Relaxed structures from a DFT study of these cases:
- a 2-atom Ta cluster on bare β-Mo2N(001)
- a single Ta adatom on bare β-Mo2N(001)
- a 3-atom Ta cluster on bare β-Mo2N(001)
- a 4-atom Ta cluster on bare β-Mo2N(001)
- a 5-atom Ta cluster on bare β-Mo2N(001)
- a 6-atom Ta cluster on bare β-Mo2N(001)

They can include metastable forms and reference structures, such as a clean host or a free molecule. Learned potentials proposed many of the starting structures, and made any amorphous part.

A slab (Mo64N32Ta4, net moment 1.7 μB), relaxed in PBEsol with the first 48 atoms held:
100
Lattice="12.0144 0 0 0 12.0144 0 0 0 24.9" pbc="T T F"
Mo 3.004 0 2
Mo 9.011 0 2
Mo 0 3.004 2
Mo 6.007 3.004 2
Mo 3.004 6.007 2
Mo 9.011 6.007 2
Mo 0 9.011 2
Mo 6.007 9.011 2
N 4.505 1.502 2.11
N 10.513 1.502 2.11
N 1.502 4.505 2.11
N 7.509 4.505 2.11
N 4.505 7.509 2.11
N 10.513 7.509 2.11
N 1.502 10.513 2.11
N 7.509 10.513 2.11
Mo 0 0 2.221
Mo 6.007 0 2.221
Mo 3.004 3.004 2.221
Mo 9.011 3.004 2.221
Mo 0 6.007 2.221
Mo 6.007 6.007 2.221
Mo 3.004 9.011 2.221
Mo 9.011 9.011 2.221
Mo 1.502 1.502 3.975
Mo 7.509 1.502 3.975
Mo 4.505 4.505 3.975
Mo 10.513 4.505 3.975
Mo 1.502 7.509 3.975
Mo 7.509 7.509 3.975
Mo 4.505 10.513 3.975
Mo 10.513 10.513 3.975
N 3.004 0 4.085
N 9.011 0 4.085
N 0 3.004 4.085
N 6.007 3.004 4.085
N 3.004 6.007 4.085
N 9.011 6.007 4.085
N 0 9.011 4.085
N 6.007 9.011 4.085
Mo 4.505 1.502 4.196
Mo 10.513 1.502 4.196
Mo 1.502 4.505 4.196
Mo 7.509 4.505 4.196
Mo 4.505 7.509 4.196
Mo 10.513 7.509 4.196
Mo 1.502 10.513 4.196
Mo 7.509 10.513 4.196
Mo 5.978 0.02 6.02
Mo 9.031 8.981 6.02
N 1.491 1.503 6.06
N 7.509 1.499 6.062
N 4.506 4.508 6.061
N 10.514 4.495 6.059
N 1.504 7.509 6.061
N 7.512 7.508 6.051
N 4.504 10.515 6.051
N 10.51 10.513 6.062
Mo 9.088 0.077 6.239
Mo 2.989 3.016 6.152
Mo 9.009 2.993 6.173
Mo 0.012 5.993 6.151
Mo 6.028 6.014 6.167
Mo 3.01 9.032 6.167
Mo 12.003 12.013 6.173
Mo 2.99 0 6.266
Mo 0.012 3.016 6.279
Mo 6.024 3.009 6.266
Mo 2.976 5.979 6.259
Mo 9.011 5.994 6.266
Mo 5.938 8.942 6.253
Mo 0.006 9.027 6.266
Mo 7.507 10.51 7.937
Mo 1.546 1.488 8.029
Mo 4.483 1.532 7.953
Mo 10.511 1.5 7.956
Mo 1.511 4.514 7.954
Mo 4.512 4.468 8.031
Mo 7.508 4.491 7.962
Mo 10.498 4.55 8.029
Mo 1.465 7.516 8.031
Mo 4.491 7.495 8.013
Mo 10.543 7.487 7.953
Mo 1.488 10.512 7.962
N 5.947 0.082 8.079
Mo 7.602 1.57 8.068
Mo 7.438 7.484 8.096
N 9.092 8.951 8.08
Mo 4.481 10.442 8.096
Mo 10.581 10.605 8.068
N 2.979 3.03 8.326
N 5.995 5.926 8.317
N 0.026 5.983 8.326
N 2.923 8.998 8.317
N 0.037 0.047 8.359
N 9.058 3.04 8.359
Ta 5.808 8.812 9.948
Ta 8.518 9.426 10.023
Ta 6.422 11.522 10.022
Ta 6.879 9.882 12.016

A slab (Mo64N32Ta4), relaxed in PBEsol with the first 48 atoms held:
100
Lattice="12.0144 0 0 0 12.0144 0 0 0 24.9" pbc="T T F"
Mo 3.004 0 2
Mo 9.011 0 2
Mo 0 3.004 2
Mo 6.007 3.004 2
Mo 3.004 6.007 2
Mo 9.011 6.007 2
Mo 0 9.011 2
Mo 6.007 9.011 2
N 4.505 1.502 2.11
N 10.513 1.502 2.11
N 1.502 4.505 2.11
N 7.509 4.505 2.11
N 4.505 7.509 2.11
N 10.513 7.509 2.11
N 1.502 10.513 2.11
N 7.509 10.513 2.11
Mo 0 0 2.221
Mo 6.007 0 2.221
Mo 3.004 3.004 2.221
Mo 9.011 3.004 2.221
Mo 0 6.007 2.221
Mo 6.007 6.007 2.221
Mo 3.004 9.011 2.221
Mo 9.011 9.011 2.221
Mo 1.502 1.502 3.975
Mo 7.509 1.502 3.975
Mo 4.505 4.505 3.975
Mo 10.513 4.505 3.975
Mo 1.502 7.509 3.975
Mo 7.509 7.509 3.975
Mo 4.505 10.513 3.975
Mo 10.513 10.513 3.975
N 3.004 0 4.085
N 9.011 0 4.085
N 0 3.004 4.085
N 6.007 3.004 4.085
N 3.004 6.007 4.085
N 9.011 6.007 4.085
N 0 9.011 4.085
N 6.007 9.011 4.085
Mo 4.505 1.502 4.196
Mo 10.513 1.502 4.196
Mo 1.502 4.505 4.196
Mo 7.509 4.505 4.196
Mo 4.505 7.509 4.196
Mo 10.513 7.509 4.196
Mo 1.502 10.513 4.196
Mo 7.509 10.513 4.196
N 1.483 1.508 6.046
N 4.5 4.508 6.05
N 10.51 4.503 6.048
N 1.509 7.514 6.045
N 10.496 10.481 6.042
Mo 5.972 0.034 6.124
N 7.516 1.491 6.056
Mo 2.972 3.029 6.133
Mo 0.016 5.992 6.117
Mo 6.011 5.999 6.137
N 7.522 7.522 6.061
Mo 3.014 9.033 6.146
N 4.521 10.518 6.057
Mo 0 12 6.119
Mo 9.101 0.076 6.243
Mo 5.997 3.011 6.248
Mo 8.999 2.982 6.162
Mo 2.989 0.017 6.251
Mo 0.02 3.042 6.253
Mo 2.969 5.986 6.253
Mo 8.976 5.968 6.254
Mo 5.943 8.944 6.263
Mo 9.087 8.944 6.285
Mo 0.041 9.056 6.252
Mo 1.48 4.527 7.939
Mo 10.502 7.487 7.916
Mo 1.547 10.54 7.945
Mo 7.548 10.536 7.866
Mo 1.563 1.532 8.014
Mo 10.512 1.507 8.01
Mo 4.425 1.574 7.952
Mo 4.497 4.453 8.017
Mo 7.49 4.462 7.95
Mo 10.512 4.537 8.016
Mo 1.448 7.508 8.011
Mo 4.448 7.489 8.007
Mo 7.536 1.559 8.08
Mo 7.378 7.372 8.07
Mo 4.454 10.474 8.092
Mo 10.642 10.643 8.08
N 0.134 0.088 8.263
N 5.853 0.162 8.263
N 2.954 3.067 8.334
N 9.04 3.082 8.313
N 5.944 5.867 8.309
N 0.002 5.995 8.307
N 2.907 8.984 8.292
Ta 8.974 9.12 9.534
Ta 5.927 8.855 9.643
Ta 9.158 0.097 9.862
Ta 6.573 11.387 10.004
N 10.15 10.533 10.219

A slab (Mo64N32Ta4, net moment 1.7 μB), relaxed in r2SCAN+rVV10 with the first 48 atoms held:
100
Lattice="12.0144 0 0 0 12.0144 0 0 0 24.9" pbc="T T F"
Mo 3.004 0 2
Mo 9.011 0 2
Mo 0 3.004 2
Mo 6.007 3.004 2
Mo 3.004 6.007 2
Mo 9.011 6.007 2
Mo 0 9.011 2
Mo 6.007 9.011 2
N 4.505 1.502 2.11
N 10.513 1.502 2.11
N 1.502 4.505 2.11
N 7.509 4.505 2.11
N 4.505 7.509 2.11
N 10.513 7.509 2.11
N 1.502 10.513 2.11
N 7.509 10.513 2.11
Mo 0 0 2.221
Mo 6.007 0 2.221
Mo 3.004 3.004 2.221
Mo 9.011 3.004 2.221
Mo 0 6.007 2.221
Mo 6.007 6.007 2.221
Mo 3.004 9.011 2.221
Mo 9.011 9.011 2.221
Mo 1.502 1.502 3.975
Mo 7.509 1.502 3.975
Mo 4.505 4.505 3.975
Mo 10.513 4.505 3.975
Mo 1.502 7.509 3.975
Mo 7.509 7.509 3.975
Mo 4.505 10.513 3.975
Mo 10.513 10.513 3.975
N 3.004 0 4.085
N 9.011 0 4.085
N 0 3.004 4.085
N 6.007 3.004 4.085
N 3.004 6.007 4.085
N 9.011 6.007 4.085
N 0 9.011 4.085
N 6.007 9.011 4.085
Mo 4.505 1.502 4.196
Mo 10.513 1.502 4.196
Mo 1.502 4.505 4.196
Mo 7.509 4.505 4.196
Mo 4.505 7.509 4.196
Mo 10.513 7.509 4.196
Mo 1.502 10.513 4.196
Mo 7.509 10.513 4.196
Mo 8.961 3.054 5.917
Mo 0.05 11.965 5.917
N 1.502 1.501 6.088
N 7.507 1.5 6.087
N 4.501 4.507 6.056
N 10.511 4.505 6.088
Mo 5.977 6.037 6.131
N 1.503 7.504 6.056
N 7.505 7.511 6.056
Mo 3.033 8.981 6.131
N 4.508 10.508 6.056
N 10.511 10.511 6.087
Mo 6.006 0.005 6.171
Mo 3.005 2.998 6.169
Mo 12.009 6.009 6.168
Mo 9.016 9.009 6.171
Mo 3.041 0.042 6.297
Mo 5.97 2.961 6.297
Mo 0.109 3.112 6.264
Mo 3.038 6.041 6.294
Mo 9.053 6.044 6.297
Mo 5.973 8.977 6.295
Mo 11.972 8.974 6.297
Mo 8.903 11.906 6.261
Mo 10.511 1.5 7.947
N 8.961 3.05 7.948
N 0.047 11.965 7.949
Mo 4.506 1.501 8
Mo 4.547 4.497 8.038
Mo 7.459 4.556 8.011
Mo 4.506 7.51 7.977
Mo 7.518 7.47 8.039
Mo 10.513 7.51 8
Mo 1.494 7.55 8.038
Mo 1.553 10.463 8.011
Mo 4.467 10.521 8.039
Mo 1.456 4.46 8.077
Mo 7.558 10.562 8.08
Mo 7.496 1.393 8.152
Mo 1.515 1.611 8.152
Mo 10.622 4.519 8.152
Mo 10.403 10.5 8.152
N 3.084 3.045 8.354
N 5.97 6.045 8.355
N 0.042 6.087 8.354
N 8.969 8.93 8.357
N 3.041 8.973 8.355
N 5.927 11.972 8.357
Ta 9.342 0.332 9.914
Ta 11.684 2.673 9.906
Ta 8.987 3.026 9.948
Ta 0.021 11.99 9.948

A slab (Mo64N32Ta4, net moment 1.3 μB), relaxed in RPBE with the first 48 atoms held:
100
Lattice="12.0144 0 0 0 12.0144 0 0 0 24.9" pbc="T T F"
Mo 3.004 0 2
Mo 9.011 0 2
Mo 0 3.004 2
Mo 6.007 3.004 2
Mo 3.004 6.007 2
Mo 9.011 6.007 2
Mo 0 9.011 2
Mo 6.007 9.011 2
N 4.505 1.502 2.11
N 10.513 1.502 2.11
N 1.502 4.505 2.11
N 7.509 4.505 2.11
N 4.505 7.509 2.11
N 10.513 7.509 2.11
N 1.502 10.513 2.11
N 7.509 10.513 2.11
Mo 0 0 2.221
Mo 6.007 0 2.221
Mo 3.004 3.004 2.221
Mo 9.011 3.004 2.221
Mo 0 6.007 2.221
Mo 6.007 6.007 2.221
Mo 3.004 9.011 2.221
Mo 9.011 9.011 2.221
Mo 1.502 1.502 3.975
Mo 7.509 1.502 3.975
Mo 4.505 4.505 3.975
Mo 10.513 4.505 3.975
Mo 1.502 7.509 3.975
Mo 7.509 7.509 3.975
Mo 4.505 10.513 3.975
Mo 10.513 10.513 3.975
N 3.004 0 4.085
N 9.011 0 4.085
N 0 3.004 4.085
N 6.007 3.004 4.085
N 3.004 6.007 4.085
N 9.011 6.007 4.085
N 0 9.011 4.085
N 6.007 9.011 4.085
Mo 4.505 1.502 4.196
Mo 10.513 1.502 4.196
Mo 1.502 4.505 4.196
Mo 7.509 4.505 4.196
Mo 4.505 7.509 4.196
Mo 10.513 7.509 4.196
Mo 1.502 10.513 4.196
Mo 7.509 10.513 4.196
Mo 8.972 3.043 6.034
Mo 0.04 11.975 6.033
N 1.506 1.504 6.133
N 7.504 1.5 6.133
N 4.503 4.505 6.109
N 10.515 4.51 6.133
N 1.502 7.506 6.109
N 7.509 7.512 6.109
N 4.508 10.513 6.109
N 10.51 10.508 6.133
Mo 5.99 6.025 6.21
Mo 3.021 8.993 6.21
Mo 3.033 0.032 6.348
Mo 6.009 0.002 6.254
Mo 3.002 3.002 6.254
Mo 5.978 2.972 6.348
Mo 0.085 3.088 6.308
Mo 3.028 6.032 6.338
Mo 9.042 6.036 6.348
Mo 12.013 6.006 6.254
Mo 5.982 8.986 6.338
Mo 9.013 9.012 6.254
Mo 11.983 8.982 6.348
Mo 8.926 11.93 6.308
Mo 4.505 1.502 8.088
Mo 10.513 1.501 8.069
N 8.951 3.063 8.092
Mo 4.53 4.511 8.115
Mo 7.449 4.565 8.084
Mo 1.507 7.534 8.115
Mo 4.505 7.509 8.067
Mo 7.504 7.484 8.115
Mo 10.512 7.509 8.088
Mo 1.561 10.453 8.084
Mo 4.481 10.507 8.115
N 0.059 11.956 8.091
Mo 7.503 1.383 8.222
Mo 1.508 1.62 8.222
Mo 1.456 4.46 8.153
Mo 10.631 4.512 8.222
Mo 10.394 10.507 8.222
Mo 7.555 10.558 8.153
N 3.078 3.047 8.476
N 5.965 6.05 8.489
N 0.043 6.081 8.476
N 8.967 8.937 8.476
N 3.046 8.969 8.488
N 5.933 11.972 8.476
Ta 9.363 0.351 10.109
Ta 11.664 2.652 10.109
Ta 8.984 3.032 10.11
Ta 0.029 11.986 10.109

A slab (Mo64N32Ta4, net moment 3.2 μB), relaxed in r2SCAN+rVV10 with the first 48 atoms held:
100
Lattice="12.0144 0 0 0 12.0144 0 0 0 24.9" pbc="T T F"
Mo 3.004 0 2
Mo 9.011 0 2
Mo 0 3.004 2
Mo 6.007 3.004 2
Mo 3.004 6.007 2
Mo 9.011 6.007 2
Mo 0 9.011 2
Mo 6.007 9.011 2
N 4.505 1.502 2.11
N 10.513 1.502 2.11
N 1.502 4.505 2.11
N 7.509 4.505 2.11
N 4.505 7.509 2.11
N 10.513 7.509 2.11
N 1.502 10.513 2.11
N 7.509 10.513 2.11
Mo 0 0 2.221
Mo 6.007 0 2.221
Mo 3.004 3.004 2.221
Mo 9.011 3.004 2.221
Mo 0 6.007 2.221
Mo 6.007 6.007 2.221
Mo 3.004 9.011 2.221
Mo 9.011 9.011 2.221
Mo 1.502 1.502 3.975
Mo 7.509 1.502 3.975
Mo 4.505 4.505 3.975
Mo 10.513 4.505 3.975
Mo 1.502 7.509 3.975
Mo 7.509 7.509 3.975
Mo 4.505 10.513 3.975
Mo 10.513 10.513 3.975
N 3.004 0 4.085
N 9.011 0 4.085
N 0 3.004 4.085
N 6.007 3.004 4.085
N 3.004 6.007 4.085
N 9.011 6.007 4.085
N 0 9.011 4.085
N 6.007 9.011 4.085
Mo 4.505 1.502 4.196
Mo 10.513 1.502 4.196
Mo 1.502 4.505 4.196
Mo 7.509 4.505 4.196
Mo 4.505 7.509 4.196
Mo 10.513 7.509 4.196
Mo 1.502 10.513 4.196
Mo 7.509 10.513 4.196
Mo 5.97 0.027 5.984
Mo 9.037 8.973 5.984
N 1.486 1.498 6.074
N 7.502 1.494 6.078
N 4.507 4.51 6.077
N 10.509 4.489 6.074
N 1.506 7.51 6.077
N 7.511 7.506 6.066
N 4.503 10.515 6.066
N 10.504 10.506 6.078
Mo 2.989 3.017 6.164
Mo 9.008 2.991 6.193
Mo 0.013 5.993 6.164
Mo 6.036 6.015 6.193
Mo 3.011 9.039 6.193
Mo 12.002 12.012 6.193
Mo 2.989 0.003 6.295
Mo 9.103 0.092 6.268
Mo 0.017 3.021 6.314
Mo 6.024 3.01 6.297
Mo 2.966 5.97 6.295
Mo 9.013 5.992 6.295
Mo 5.926 8.93 6.292
Mo 0.006 9.028 6.297
Mo 4.492 1.534 7.98
Mo 10.51 1.5 7.98
Mo 1.512 4.515 7.978
Mo 7.505 4.491 7.984
Mo 4.481 7.485 8.048
Mo 10.545 7.496 7.98
Mo 1.488 10.509 7.985
Mo 7.516 10.52 7.952
N 5.944 0.076 8.051
Mo 1.56 1.481 8.058
Mo 7.617 1.587 8.108
Mo 4.509 4.458 8.06
Mo 10.492 4.564 8.058
Mo 1.454 7.513 8.06
Mo 7.424 7.481 8.127
N 9.087 8.948 8.051
Mo 4.478 10.428 8.127
Mo 10.597 10.621 8.108
N 0.048 0.058 8.414
N 2.975 3.031 8.368
N 9.069 3.052 8.413
N 5.987 5.915 8.366
N 0.027 5.979 8.367
N 2.911 8.991 8.366
Ta 5.876 8.879 9.97
Ta 8.57 9.462 10.018
Ta 6.458 11.574 10.017
Ta 7.018 10.02 12.07

A slab (Mo64N32Ta4, net moment 2.3 μB), relaxed in RPBE with the first 48 atoms held:
100
Lattice="12.0144 0 0 0 12.0144 0 0 0 24.9" pbc="T T F"
Mo 3.004 0 2
Mo 9.011 0 2
Mo 0 3.004 2
Mo 6.007 3.004 2
Mo 3.004 6.007 2
Mo 9.011 6.007 2
Mo 0 9.011 2
Mo 6.007 9.011 2
N 4.505 1.502 2.11
N 10.513 1.502 2.11
N 1.502 4.505 2.11
N 7.509 4.505 2.11
N 4.505 7.509 2.11
N 10.513 7.509 2.11
N 1.502 10.513 2.11
N 7.509 10.513 2.11
Mo 0 0 2.221
Mo 6.007 0 2.221
Mo 3.004 3.004 2.221
Mo 9.011 3.004 2.221
Mo 0 6.007 2.221
Mo 6.007 6.007 2.221
Mo 3.004 9.011 2.221
Mo 9.011 9.011 2.221
Mo 1.502 1.502 3.975
Mo 7.509 1.502 3.975
Mo 4.505 4.505 3.975
Mo 10.513 4.505 3.975
Mo 1.502 7.509 3.975
Mo 7.509 7.509 3.975
Mo 4.505 10.513 3.975
Mo 10.513 10.513 3.975
N 3.004 0 4.085
N 9.011 0 4.085
N 0 3.004 4.085
N 6.007 3.004 4.085
N 3.004 6.007 4.085
N 9.011 6.007 4.085
N 0 9.011 4.085
N 6.007 9.011 4.085
Mo 4.505 1.502 4.196
Mo 10.513 1.502 4.196
Mo 1.502 4.505 4.196
Mo 7.509 4.505 4.196
Mo 4.505 7.509 4.196
Mo 10.513 7.509 4.196
Mo 1.502 10.513 4.196
Mo 7.509 10.513 4.196
Mo 5.981 0.018 6.11
N 1.492 1.501 6.129
N 7.508 1.5 6.124
N 4.508 4.51 6.131
N 10.512 4.496 6.128
N 1.506 7.511 6.131
N 7.511 7.506 6.112
Mo 9.029 8.984 6.112
N 4.502 10.515 6.112
N 10.511 10.511 6.124
Mo 2.993 3.012 6.241
Mo 0.008 5.996 6.241
Mo 9.081 0.07 6.316
Mo 9.008 2.994 6.257
Mo 2.979 5.983 6.341
Mo 6.03 6.015 6.262
Mo 5.943 8.947 6.338
Mo 3.011 9.034 6.262
Mo 12.005 12.012 6.257
Mo 0.005 3.009 6.363
Mo 6.02 3.012 6.351
Mo 9.009 5.994 6.355
Mo 0.008 9.024 6.351
Mo 2.99 12.012 6.355
Mo 1.539 1.487 8.136
Mo 4.476 1.54 8.072
Mo 10.506 1.495 8.07
Mo 1.511 4.514 8.068
Mo 4.502 4.47 8.137
Mo 7.509 4.493 8.082
Mo 10.498 4.543 8.136
Mo 1.467 7.506 8.138
Mo 4.502 7.505 8.141
Mo 10.552 7.48 8.072
Mo 1.489 10.512 8.082
Mo 7.509 10.514 8.093
N 5.938 0.081 8.218
Mo 7.594 1.572 8.171
Mo 7.427 7.493 8.203
N 9.092 8.94 8.221
Mo 4.489 10.43 8.203
Mo 10.582 10.598 8.171
N 0.03 0.044 8.515
N 2.97 3.031 8.491
N 9.055 3.035 8.515
N 5.99 5.924 8.47
N 0.028 5.973 8.491
N 2.92 8.993 8.47
Ta 5.838 8.84 10.192
Ta 8.543 9.437 10.201
Ta 6.427 11.549 10.2
Ta 6.954 9.961 12.286

A slab (Mo64N32Ta5), relaxed in PBEsol with the first 48 atoms held:
101
Lattice="12.0144 0 0 0 12.0144 0 0 0 24.9" pbc="T T F"
Mo 3.004 0 2
Mo 9.011 0 2
Mo 0 3.004 2
Mo 6.007 3.004 2
Mo 3.004 6.007 2
Mo 9.011 6.007 2
Mo 0 9.011 2
Mo 6.007 9.011 2
N 4.505 1.502 2.11
N 10.513 1.502 2.11
N 1.502 4.505 2.11
N 7.509 4.505 2.11
N 4.505 7.509 2.11
N 10.513 7.509 2.11
N 1.502 10.513 2.11
N 7.509 10.513 2.11
Mo 0 0 2.221
Mo 6.007 0 2.221
Mo 3.004 3.004 2.221
Mo 9.011 3.004 2.221
Mo 0 6.007 2.221
Mo 6.007 6.007 2.221
Mo 3.004 9.011 2.221
Mo 9.011 9.011 2.221
Mo 1.502 1.502 3.975
Mo 7.509 1.502 3.975
Mo 4.505 4.505 3.975
Mo 10.513 4.505 3.975
Mo 1.502 7.509 3.975
Mo 7.509 7.509 3.975
Mo 4.505 10.513 3.975
Mo 10.513 10.513 3.975
N 3.004 0 4.085
N 9.011 0 4.085
N 0 3.004 4.085
N 6.007 3.004 4.085
N 3.004 6.007 4.085
N 9.011 6.007 4.085
N 0 9.011 4.085
N 6.007 9.011 4.085
Mo 4.505 1.502 4.196
Mo 10.513 1.502 4.196
Mo 1.502 4.505 4.196
Mo 7.509 4.505 4.196
Mo 4.505 7.509 4.196
Mo 10.513 7.509 4.196
Mo 1.502 10.513 4.196
Mo 7.509 10.513 4.196
N 1.507 1.499 5.987
Mo 3.065 2.943 5.957
Mo 0.013 12.008 6.007
N 7.509 1.508 6.055
N 4.505 4.503 6.061
N 10.503 4.529 6.07
Mo 11.978 6.033 6.138
N 1.494 7.51 6.061
N 7.507 7.513 6.063
Mo 3.043 8.978 6.128
N 4.51 10.499 6.059
N 10.511 10.524 6.067
Mo 6.018 11.977 6.133
Mo 3.025 -0.001 6.238
Mo 9.008 3.047 6.168
Mo 11.923 2.975 6.202
Mo 6.005 6.005 6.17
Mo 3.087 6.101 6.233
Mo 9.005 9.035 6.165
Mo 6.048 3.055 6.254
Mo 8.997 6.007 6.28
Mo 6.01 9.013 6.271
Mo 11.965 8.969 6.256
Mo 8.961 11.982 6.259
Mo 1.523 4.488 7.86
Mo 1.466 1.54 8.037
Mo 7.493 1.514 8.025
N 3.065 3.079 8.019
Mo 7.499 4.518 7.979
Mo 4.5 7.505 7.979
Mo 7.504 7.515 8.032
Mo 10.463 7.563 7.975
Mo 7.498 10.53 7.968
N 11.913 11.976 8.021
Mo 4.474 1.467 8.061
Mo 10.514 1.525 8.067
Mo 10.546 4.385 8.112
Mo 4.598 4.616 8.079
Mo 1.539 7.525 8.07
Mo 10.405 10.401 8.079
Mo 1.528 10.518 8.11
Mo 4.418 10.592 8.066
N 8.921 3.027 8.323
N 11.882 6.126 8.3
N 3.046 8.974 8.289
N 6.052 11.99 8.28
N 6.05 6.063 8.376
N 8.918 8.995 8.388
Ta 2.808 0.364 9.823
Ta 0.154 2.699 9.947
Ta 2.743 3.243 10.027
Ta 0.788 5.354 9.99
Ta 0.183 11.828 9.983

A slab (Mo64N32Ta5), relaxed in PBEsol with the first 48 atoms held:
101
Lattice="12.0144 0 0 0 12.0144 0 0 0 24.9" pbc="T T F"
Mo 3.004 0 2
Mo 9.011 0 2
Mo 0 3.004 2
Mo 6.007 3.004 2
Mo 3.004 6.007 2
Mo 9.011 6.007 2
Mo 0 9.011 2
Mo 6.007 9.011 2
N 4.505 1.502 2.11
N 10.513 1.502 2.11
N 1.502 4.505 2.11
N 7.509 4.505 2.11
N 4.505 7.509 2.11
N 10.513 7.509 2.11
N 1.502 10.513 2.11
N 7.509 10.513 2.11
Mo 0 0 2.221
Mo 6.007 0 2.221
Mo 3.004 3.004 2.221
Mo 9.011 3.004 2.221
Mo 0 6.007 2.221
Mo 6.007 6.007 2.221
Mo 3.004 9.011 2.221
Mo 9.011 9.011 2.221
Mo 1.502 1.502 3.975
Mo 7.509 1.502 3.975
Mo 4.505 4.505 3.975
Mo 10.513 4.505 3.975
Mo 1.502 7.509 3.975
Mo 7.509 7.509 3.975
Mo 4.505 10.513 3.975
Mo 10.513 10.513 3.975
N 3.004 0 4.085
N 9.011 0 4.085
N 0 3.004 4.085
N 6.007 3.004 4.085
N 3.004 6.007 4.085
N 9.011 6.007 4.085
N 0 9.011 4.085
N 6.007 9.011 4.085
Mo 4.505 1.502 4.196
Mo 10.513 1.502 4.196
Mo 1.502 4.505 4.196
Mo 7.509 4.505 4.196
Mo 4.505 7.509 4.196
Mo 10.513 7.509 4.196
Mo 1.502 10.513 4.196
Mo 7.509 10.513 4.196
Mo 8.964 3.045 5.941
Mo 0.055 11.975 5.919
N 4.51 4.506 6.037
N 1.505 7.508 6.04
N 7.511 7.506 6.046
N 4.502 10.513 6.039
N 1.511 1.5 6.08
N 7.511 1.493 6.072
Mo 3.01 3.019 6.097
N 10.509 4.517 6.058
Mo 5.988 6.021 6.122
Mo 3.067 8.979 6.121
N 10.507 10.504 6.062
Mo 6.005 11.981 6.13
Mo 0.075 3.103 6.216
Mo 3.029 6.028 6.249
Mo 11.998 6.011 6.157
Mo 11.936 8.94 6.24
Mo 9.014 9.012 6.178
Mo 8.907 11.914 6.219
Mo 3.022 0.011 6.313
Mo 6.001 2.966 6.255
Mo 9.046 6.035 6.263
Mo 6.003 8.974 6.257
Mo 10.526 1.468 7.92
N 11.953 11.889 7.941
Mo 4.511 1.488 8.049
N 8.974 3.08 7.953
Mo 1.462 4.506 8.029
Mo 4.565 4.518 8.004
Mo 7.458 4.536 7.968
Mo 1.501 7.501 8.005
Mo 4.503 7.474 7.953
Mo 7.491 7.474 8.012
Mo 10.516 7.512 7.976
Mo 1.517 10.441 8.023
Mo 7.548 10.541 8.039
Mo 7.536 1.401 8.135
Mo 1.584 1.693 8.139
Mo 10.629 4.506 8.096
Mo 4.472 10.492 8.058
Mo 10.353 10.469 8.105
N 3.07 3.12 8.218
N 6.015 11.965 8.247
N 5.989 6.03 8.328
N 0.017 6.081 8.326
N 3.047 8.901 8.268
N 8.949 8.9 8.346
Ta 2.878 11.993 9.569
Ta 11.736 2.666 9.832
Ta 0.099 0.015 9.931
Ta 9.383 0.355 9.901
Ta 8.975 2.975 9.931

A slab (Mo64N32Ta5), relaxed in PBEsol with the first 48 atoms held:
101
Lattice="12.0144 0 0 0 12.0144 0 0 0 24.9" pbc="T T F"
Mo 3.004 0 2
Mo 9.011 0 2
Mo 0 3.004 2
Mo 6.007 3.004 2
Mo 3.004 6.007 2
Mo 9.011 6.007 2
Mo 0 9.011 2
Mo 6.007 9.011 2
N 4.505 1.502 2.11
N 10.513 1.502 2.11
N 1.502 4.505 2.11
N 7.509 4.505 2.11
N 4.505 7.509 2.11
N 10.513 7.509 2.11
N 1.502 10.513 2.11
N 7.509 10.513 2.11
Mo 0 0 2.221
Mo 6.007 0 2.221
Mo 3.004 3.004 2.221
Mo 9.011 3.004 2.221
Mo 0 6.007 2.221
Mo 6.007 6.007 2.221
Mo 3.004 9.011 2.221
Mo 9.011 9.011 2.221
Mo 1.502 1.502 3.975
Mo 7.509 1.502 3.975
Mo 4.505 4.505 3.975
Mo 10.513 4.505 3.975
Mo 1.502 7.509 3.975
Mo 7.509 7.509 3.975
Mo 4.505 10.513 3.975
Mo 10.513 10.513 3.975
N 3.004 0 4.085
N 9.011 0 4.085
N 0 3.004 4.085
N 6.007 3.004 4.085
N 3.004 6.007 4.085
N 9.011 6.007 4.085
N 0 9.011 4.085
N 6.007 9.011 4.085
Mo 4.505 1.502 4.196
Mo 10.513 1.502 4.196
Mo 1.502 4.505 4.196
Mo 7.509 4.505 4.196
Mo 4.505 7.509 4.196
Mo 10.513 7.509 4.196
Mo 1.502 10.513 4.196
Mo 7.509 10.513 4.196
Mo 8.978 3.037 5.949
Mo 0.033 11.982 5.949
N 4.502 4.507 6.043
N 1.504 7.506 6.043
N 7.507 7.512 6.042
N 4.509 10.511 6.043
N 1.495 1.512 6.062
N 7.516 1.492 6.062
N 10.523 4.498 6.062
Mo 5.983 6.031 6.114
Mo 3.028 8.987 6.114
N 10.503 10.52 6.062
Mo 3.034 0.028 6.249
Mo 6.006 0.015 6.155
Mo 3.005 2.989 6.155
Mo 5.978 2.975 6.249
Mo 9.039 6.037 6.249
Mo 12 6.009 6.155
Mo 9.026 9.009 6.155
Mo 11.986 8.981 6.249
Mo 0.091 3.095 6.269
Mo 3.031 6.035 6.263
Mo 5.98 8.983 6.262
Mo 8.92 11.923 6.269
N 8.993 3.021 7.943
N 0.018 11.997 7.943
Mo 4.505 1.502 7.973
Mo 1.502 4.505 8.032
Mo 4.559 4.492 8.011
Mo 7.489 4.526 7.995
Mo 4.505 7.509 7.956
Mo 7.522 7.455 8.011
Mo 10.513 7.509 7.973
Mo 1.489 7.563 8.011
Mo 1.522 10.492 7.995
Mo 4.452 10.526 8.011
Mo 7.509 10.513 8.032
Mo 7.441 1.442 8.104
Mo 10.513 1.502 8.149
Mo 1.57 1.561 8.104
Mo 10.572 4.573 8.104
Mo 10.454 10.444 8.104
N 3.1 3.041 8.31
N 5.984 6.031 8.295
N 0.038 6.103 8.31
N 8.973 8.915 8.31
N 3.027 8.987 8.295
N 5.911 11.977 8.31
Ta 0.002 3.005 9.756
Ta 9.009 12.012 9.756
Ta 8.922 3.091 9.944
Ta 0.089 11.925 9.944
Ta 10.513 1.501 11.173
